Relaxed structures: P63mc CuI(10-10) on C2/c Bi2Se3O10(100)

4 cells of CuI(10-10) on 2 of Bi2Se3O10(100), with [1-21-3] along [001]; the film is strained by +3.7% and −2.2% in the plane and −0.5% along its normal. The learned potential PET-MAD placed the film on the substrate, for up to three pairs of terminations. DFT then relaxed up to 6 Å on each side of the interface, with the rest of the substrate held and the rest of the film rigid, and the same atoms of each slab alone.

The interface (24 Bi, 40 Cu, 40 I, 120 O and 36 Se atoms), relaxed in r2SCAN+rVV10:
260
Lattice="0 8.0286 0 -14.8337 0 0 0 0 53.76" pbc="T T F"
O -12.103 4.581 6.567
O -4.686 4.581 6.567
O -10.008 6.294 7.09
O -2.591 6.294 7.09
Se -10.785 4.921 7.424
Se -3.368 4.921 7.424
O -9.779 3.587 7.638
O -2.362 3.587 7.638
O -8.781 1.399 8.856
O -1.364 1.399 8.856
Se -14.413 3.93 8.979
Se -6.996 3.93 8.979
Se -8.218 7.856 9.02
Se -0.801 7.856 9.02
O -11.251 4.991 9.103
O -3.834 4.991 9.103
O -14.043 5.569 9.235
O -6.626 5.569 9.235
Bi -10.189 2.897 9.819
Bi -2.772 2.897 9.819
O -13.271 3.025 9.86
O -5.854 3.025 9.86
Bi -12.301 6.809 9.922
Bi -4.884 6.809 9.922
O -9.388 7.113 10.031
O -1.971 7.113 10.031
O -14.353 0.028 10.225
O -6.937 0.028 10.225
O -8.277 3.883 10.194
O -0.86 3.883 10.194
O -11.957 0.779 11.488
O -4.54 0.779 11.488
O -9.436 1.629 11.736
O -2.019 1.629 11.736
O -10.316 4.747 11.667
O -2.9 4.747 11.667
O -12.781 5.735 11.711
O -5.364 5.735 11.711
Bi -13.88 1.98 11.807
Bi -6.463 1.98 11.807
Bi -8.545 6.097 11.873
Bi -1.128 6.097 11.873
O -12.129 3.248 12.487
O -4.712 3.248 12.487
Se -10.63 0.907 12.676
Se -3.213 0.907 12.676
Se -11.681 4.854 12.725
Se -4.264 4.854 12.725
O -10.244 7.267 12.676
O -2.827 7.267 12.676
O -14.746 3.872 13.145
O -7.329 3.872 13.145
O -7.504 7.886 13.145
O -0.087 7.886 13.145
O -13.108 1.313 14.258
O -5.691 1.313 14.258
O -9.143 5.327 14.258
O -1.726 5.327 14.258
Se -8.253 3.958 14.517
Se -0.836 3.958 14.517
Se -13.998 7.972 14.517
Se -6.581 7.972 14.517
O -9.143 2.588 14.776
O -1.726 2.588 14.776
O -13.108 6.603 14.776
O -5.691 6.603 14.776
O -7.504 0.029 15.89
O -0.087 0.029 15.89
O -14.746 4.043 15.89
O -7.329 4.043 15.89
Se -11.679 2.959 16.306
Se -4.262 2.959 16.306
Se -10.572 6.973 16.306
Se -3.155 6.973 16.306
O -10.188 0.603 16.362
O -2.772 0.603 16.362
O -12.062 4.617 16.362
O -4.645 4.617 16.362
Bi -8.496 1.843 17.171
Bi -1.079 1.843 17.171
Bi -13.754 5.857 17.171
Bi -6.337 5.857 17.171
O -12.877 2.198 17.266
O -5.461 2.198 17.266
O -9.373 6.212 17.266
O -1.956 6.212 17.266
O -10.399 3.033 17.52
O -2.982 3.033 17.52
O -11.851 7.047 17.52
O -4.435 7.047 17.52
O -8.143 3.907 18.781
O -0.726 3.907 18.781
O -14.107 7.921 18.781
O -6.691 7.921 18.781
O -9.169 0.728 19.035
O -1.752 0.728 19.035
O -13.082 4.742 19.035
O -5.665 4.742 19.035
Bi -12.205 1.083 19.131
Bi -4.788 1.083 19.131
Bi -10.046 5.097 19.131
Bi -2.629 5.097 19.131
O -13.897 2.323 19.939
O -6.48 2.323 19.939
O -8.354 6.337 19.939
O -0.937 6.337 19.939
Se -14.28 3.981 19.996
Se -6.863 3.981 19.996
Se -7.971 7.996 19.996
Se -0.554 7.996 19.996
O -11.213 2.897 20.412
O -3.796 2.897 20.412
O -11.038 6.911 20.412
O -3.621 6.911 20.412
O -12.851 0.337 21.526
O -5.434 0.337 21.526
O -9.399 4.352 21.526
O -1.982 4.352 21.526
Se -10.289 2.982 21.785
Se -2.872 2.982 21.785
Se -11.961 6.997 21.785
Se -4.545 6.997 21.785
O -9.399 1.613 22.043
O -1.982 1.613 22.043
O -12.851 5.627 22.043
O -5.434 5.627 22.043
O -11.213 3.068 23.157
O -3.796 3.068 23.157
O -11.038 7.082 23.157
O -3.621 7.082 23.157
Se -6.826 2.035 23.53
Se -7.934 6.061 23.47
Se -14.367 2.047 23.586
O -8.346 7.703 23.562
O -13.891 3.655 23.7
O -6.474 3.693 23.729
Se -0.583 6.039 23.653
O -0.917 7.714 23.822
Bi -10.017 0.885 24.445
O -5.625 1.204 24.408
Bi -2.684 0.848 24.495
Bi -12.195 4.921 24.501
Bi -4.725 4.888 24.451
O -9.048 5.298 24.482
O -1.798 5.286 24.534
O -13.234 1.225 24.616
O -6.566 6.242 24.609
O -0.882 2.202 24.683
O -8.083 2 24.765
O -14.104 6.068 24.853
O -11.806 6.892 26.076
O -4.491 6.975 26.063
O -10.249 2.787 26.205
O -2.98 2.862 26.187
Bi -6.434 8.022 26.177
O -5.435 3.763 26.325
O -9.341 7.793 26.295
Bi -13.753 0.147 26.395
O -12.706 3.767 26.388
Bi -8.308 4.159 26.356
O -2.052 7.812 26.423
Bi -1.122 3.998 26.476
O -10.065 5.308 27.071
O -12.056 1.269 27.2
O -7.147 6.04 27.171
Se -10.49 6.944 27.246
O -4.868 1.386 27.318
O -0.088 1.929 27.253
Se -11.568 2.908 27.329
O -2.783 5.402 27.264
Se -3.24 7.013 27.345
Se -4.332 2.974 27.37
O -1.299 3.56 28.733
O -7.874 4.139 28.678
Se -0.348 2.19 28.948
Se -7.362 5.726 28.87
O -8.527 6.723 29.374
O -1.183 0.914 29.519
O -5.872 5.887 29.508
O -13.71 2.501 29.585
I -11.252 0.043 31.101
I -0.09 5.99 31.111
I -7.499 1.916 31.216
I -3.752 3.908 31.241
Cu -1.414 0.091 31.537
Cu -12.755 2.046 31.499
Cu -5.235 5.949 31.571
Cu -8.829 3.875 32.043
I -11.345 4.049 32.356
Cu -12.696 6.356 32.379
I -3.856 7.98 32.35
Cu -9.042 0.26 32.459
Cu -5.239 2.196 32.453
Cu -1.52 4.315 32.476
I -7.615 6.039 32.599
I -0.199 2.051 32.682
Cu -10.817 3.273 34.807
Cu -3.41 7.277 34.835
I -9.427 1.058 34.899
I -5.67 3 34.895
I -1.995 5.084 34.911
I -13.082 7.013 34.867
Cu -14.47 1.137 35.039
Cu -7.064 5.172 34.973
I -1.988 1.033 36.107
Cu -7.096 1.216 36.099
I -13.113 3.04 36.107
Cu -3.388 3.223 36.099
I -9.404 5.047 36.107
Cu -14.513 5.23 36.099
I -5.696 7.054 36.107
Cu -10.805 7.237 36.099
I -11.258 0.029 38.526
Cu -1.532 0.211 38.531
I -7.55 2.036 38.526
Cu -12.657 2.218 38.531
I -3.842 4.043 38.526
Cu -8.949 4.225 38.531
I -0.133 6.051 38.526
Cu -5.24 6.233 38.531
I -3.842 0.029 39.738
Cu -8.951 0.212 39.731
I -0.133 2.036 39.738
Cu -5.242 2.22 39.731
I -11.259 4.043 39.738
Cu -1.534 4.227 39.731
I -7.55 6.05 39.738
Cu -12.659 6.234 39.731
I -9.404 1.033 42.157
Cu -14.511 1.215 42.163
I -5.696 3.04 42.157
Cu -10.803 3.222 42.163
I -1.987 5.047 42.157
Cu -7.094 5.229 42.163
I -13.113 7.054 42.157
Cu -3.386 7.236 42.163
I -2.013 1.082 43.3
I -13.138 3.089 43.3
I -9.43 5.096 43.3
I -5.721 7.104 43.3
Cu -7.054 1.306 43.58
Cu -3.345 3.313 43.58
Cu -14.471 5.32 43.58
Cu -10.762 7.327 43.58
I -11.768 0.006 45.838
Cu -1.806 0.479 45.793
Cu -5.558 1.658 45.809
I -8.06 2.013 45.838
Cu -12.931 2.487 45.793
Cu -1.849 3.665 45.809
I -4.352 4.021 45.838
Cu -9.223 4.494 45.793
Cu -12.975 5.673 45.809
I -0.643 6.028 45.838
Cu -5.514 6.501 45.793
Cu -9.266 7.68 45.809
I -4.002 0.101 47.058
I -0.294 2.108 47.058
I -11.419 4.115 47.058
I -7.711 6.122 47.058

The strained slab of P63mc CuI(10-10) alone (40 Cu and 40 I atoms), relaxed in r2SCAN+rVV10:
80
Lattice="0 8.0286 0 -14.8337 0 0 0 0 30.24" pbc="T T F"
I -11.407 0.169 7.187
I -7.701 2.176 7.192
I -3.992 4.182 7.189
I -0.286 6.191 7.191
I -4.352 0.067 8.421
Cu -12.979 1.701 8.45
I -0.645 2.075 8.421
Cu -9.271 3.715 8.447
I -11.773 4.083 8.421
Cu -5.56 5.718 8.448
I -8.062 6.091 8.42
Cu -1.852 7.731 8.443
Cu -9.209 0.549 8.458
Cu -5.499 2.553 8.458
Cu -1.794 4.563 8.458
Cu -12.92 6.576 8.458
Cu -14.485 1.376 10.685
Cu -10.774 3.385 10.684
Cu -7.068 5.39 10.686
Cu -3.356 7.399 10.685
I -9.443 1.149 10.952
I -5.735 3.155 10.952
I -2.026 5.163 10.952
I -13.152 7.17 10.953
I -2 1.103 12.101
Cu -7.109 1.287 12.094
I -13.125 3.11 12.101
Cu -3.4 3.294 12.094
I -9.417 5.118 12.101
Cu -14.526 5.301 12.094
I -5.708 7.125 12.101
Cu -10.817 7.308 12.094
I -11.271 0.1 14.52
Cu -1.544 0.282 14.526
I -7.562 2.107 14.52
Cu -12.669 2.289 14.526
I -3.854 4.114 14.52
Cu -8.961 4.296 14.526
I -0.145 6.121 14.52
Cu -5.252 6.303 14.526
I -3.854 0.1 15.733
Cu -8.963 0.283 15.725
I -0.146 2.107 15.733
Cu -5.255 2.29 15.725
I -11.271 4.114 15.733
Cu -1.546 4.297 15.725
I -7.562 6.121 15.733
Cu -12.671 6.305 15.725
I -9.416 1.103 18.151
Cu -14.524 1.285 18.157
I -5.708 3.111 18.151
Cu -10.815 3.293 18.157
I -1.999 5.118 18.151
Cu -7.107 5.3 18.157
I -13.125 7.125 18.151
Cu -3.398 7.307 18.157
I -2.025 1.153 19.294
I -13.15 3.16 19.294
I -9.442 5.167 19.294
I -5.734 7.174 19.294
Cu -7.066 1.377 19.574
Cu -3.358 3.384 19.574
Cu -14.483 5.391 19.574
Cu -10.774 7.398 19.574
I -11.781 0.077 21.832
Cu -1.818 0.55 21.788
Cu -5.57 1.729 21.803
I -8.072 2.084 21.832
Cu -12.943 2.557 21.788
Cu -1.862 3.736 21.803
I -4.364 4.091 21.832
Cu -9.235 4.565 21.788
Cu -12.987 5.743 21.803
I -0.655 6.098 21.832
Cu -5.526 6.572 21.788
Cu -9.278 7.75 21.803
I -4.015 0.172 23.053
I -0.306 2.179 23.053
I -11.431 4.186 23.053
I -7.723 6.193 23.053
